Relaxed surfaces of AgInO2 (P63/mmc)

Miller indices refer to the conventional cell with roughly a = 3.3 Å, c = 12.6 Å. A slab's termination, or an adsorbate's site, needn't be the most stable one. Unless it was free, the lattice is the bulk crystal's, which may come from another functional.

A (10-10) slab (8 Ag, 8 In and 16 O atoms), relaxed in r2SCAN+rVV10:
32
Lattice="3.267 0 0 0 12.6128 0 0 0 24.7741" pbc="T T F"
O 0 7.374 7.219
O 0 11.545 7.219
Ag 0 9.46 7.366
In 1.633 6.49 8.146
In 1.633 12.429 8.146
O 0 1.059 9.002
O 0 5.247 9.002
Ag 0 3.153 9.189
O 1.633 7.382 10.098
Ag 1.633 9.46 10.128
O 1.633 11.537 10.098
In 0 0.039 10.966
In 0 6.267 10.966
O 1.633 1.083 11.918
Ag 1.633 3.153 11.932
O 1.633 5.224 11.918
Ag 0 9.46 12.842
O 0 7.389 12.856
O 0 11.53 12.856
In 1.633 6.346 13.809
In 1.633 12.573 13.809
Ag 0 3.153 14.646
O 0 1.076 14.676
O 0 5.23 14.676
Ag 1.633 9.46 15.586
O 1.633 7.365 15.772
O 1.633 11.554 15.772
In 0 0.184 16.628
In 0 6.123 16.628
Ag 1.633 3.153 17.408
O 1.633 1.068 17.555
O 1.633 5.239 17.555

A (21-30) slab (20 Ag, 20 In and 40 O atoms), relaxed in r2SCAN+rVV10:
80
Lattice="8.6437 0 0 0 12.6128 0 0 0 24.7373" pbc="T T F"
O 0.738 7.338 7.198
O 0.738 11.581 7.198
Ag 0.75 9.46 7.469
In 2.397 0.011 7.701
In 2.397 6.295 7.701
O 4.089 1.079 7.854
O 4.089 5.227 7.854
Ag 3.947 3.153 8.063
O 6.23 7.41 8.294
O 6.23 11.509 8.294
Ag 6.297 9.46 8.46
In 8.033 6.524 8.664
In 8.033 12.395 8.664
O 1.093 1.076 9.015
O 1.093 5.231 9.015
Ag 1.111 3.153 9.218
O 3.087 7.396 9.387
O 3.087 11.523 9.387
Ag 3.073 9.46 9.494
In 4.965 0.019 9.569
In 4.965 6.288 9.569
O 6.817 1.074 9.99
O 6.817 5.232 9.99
Ag 6.814 3.153 10.098
O 0.038 7.398 10.506
O 0.038 11.521 10.506
Ag 0.041 9.46 10.563
In 1.868 0.033 10.802
In 1.868 6.273 10.802
O 3.734 1.074 11.084
Ag 3.738 3.153 11.109
O 3.734 5.233 11.084
O 5.556 7.372 11.442
O 5.556 11.547 11.442
Ag 5.577 9.46 11.457
In 7.378 0.02 11.85
In 7.378 6.286 11.85
O 0.598 1.083 12.193
Ag 0.587 3.153 12.219
O 0.598 5.223 12.193
O 2.489 7.39 12.544
Ag 2.5 9.46 12.519
O 2.489 11.53 12.544
In 4.353 6.327 12.887
In 4.353 12.593 12.887
O 6.174 1.065 13.295
Ag 6.154 3.153 13.28
O 6.174 5.241 13.295
Ag 7.993 9.46 13.629
O 7.997 7.38 13.653
O 7.997 11.539 13.653
In 1.219 6.34 13.935
In 1.219 12.579 13.935
O 3.049 1.092 14.232
Ag 3.046 3.153 14.175
O 3.049 5.215 14.232
Ag 4.917 9.46 14.64
O 4.914 7.38 14.748
O 4.914 11.539 14.748
Ag 0.014 3.153 15.244
In 6.766 6.325 15.169
In 6.766 12.594 15.169
O 0 1.09 15.351
O 0 5.217 15.351
Ag 1.976 9.46 15.519
O 1.994 7.382 15.722
O 1.994 11.537 15.722
In 3.698 0.218 16.073
In 3.698 6.088 16.073
Ag 5.434 3.153 16.278
O 5.501 1.103 16.443
O 5.501 5.203 16.443
Ag 7.784 9.46 16.674
O 7.641 7.386 16.883
O 7.641 11.533 16.883
In 0.69 6.317 17.037
In 0.69 12.602 17.037
Ag 2.337 3.153 17.269
O 2.349 1.032 17.539
O 2.349 5.274 17.539

A (10-10) slab (12 Ag, 12 In and 24 O atoms), relaxed in r2SCAN+rVV10 with the first 16 atoms held:
48
Lattice="3.267 0 0 0 12.6128 0 0 0 30.4327" pbc="T T F"
O 0 7.383 12.859
Ag 0 9.46 12.859
O 0 11.536 12.859
In 1.633 0 13.802
In 1.633 6.306 13.802
O 0 1.077 14.745
Ag 0 3.153 14.745
O 0 5.23 14.745
O 1.633 7.383 15.688
Ag 1.633 9.46 15.688
O 1.633 11.536 15.688
In 0 0 16.631
In 0 6.306 16.631
O 1.633 1.077 17.574
Ag 1.633 3.153 17.574
O 1.633 5.23 17.574
O 0 7.372 7.221
O 0 11.547 7.221
Ag 0 9.46 7.37
In 1.633 6.488 8.148
In 1.633 12.431 8.148
O 0 1.058 9.009
O 0 5.248 9.009
Ag 0 3.153 9.19
O 1.633 7.384 10.097
Ag 1.633 9.46 10.138
O 1.633 11.536 10.097
In 0 0.028 10.968
In 0 6.278 10.968
O 1.633 1.089 11.916
Ag 1.633 3.153 11.933
O 1.633 5.218 11.916
O 0 7.395 18.517
Ag 0 9.46 18.5
O 0 11.524 18.517
In 1.633 6.334 19.465
In 1.633 12.585 19.465
O 0 1.077 20.336
Ag 0 3.153 20.295
O 0 5.229 20.336
Ag 1.633 9.46 21.242
O 1.633 7.365 21.424
O 1.633 11.554 21.424
In 0 0.181 22.285
In 0 6.125 22.285
Ag 1.633 3.153 23.063
O 1.633 1.066 23.212
O 1.633 5.24 23.212
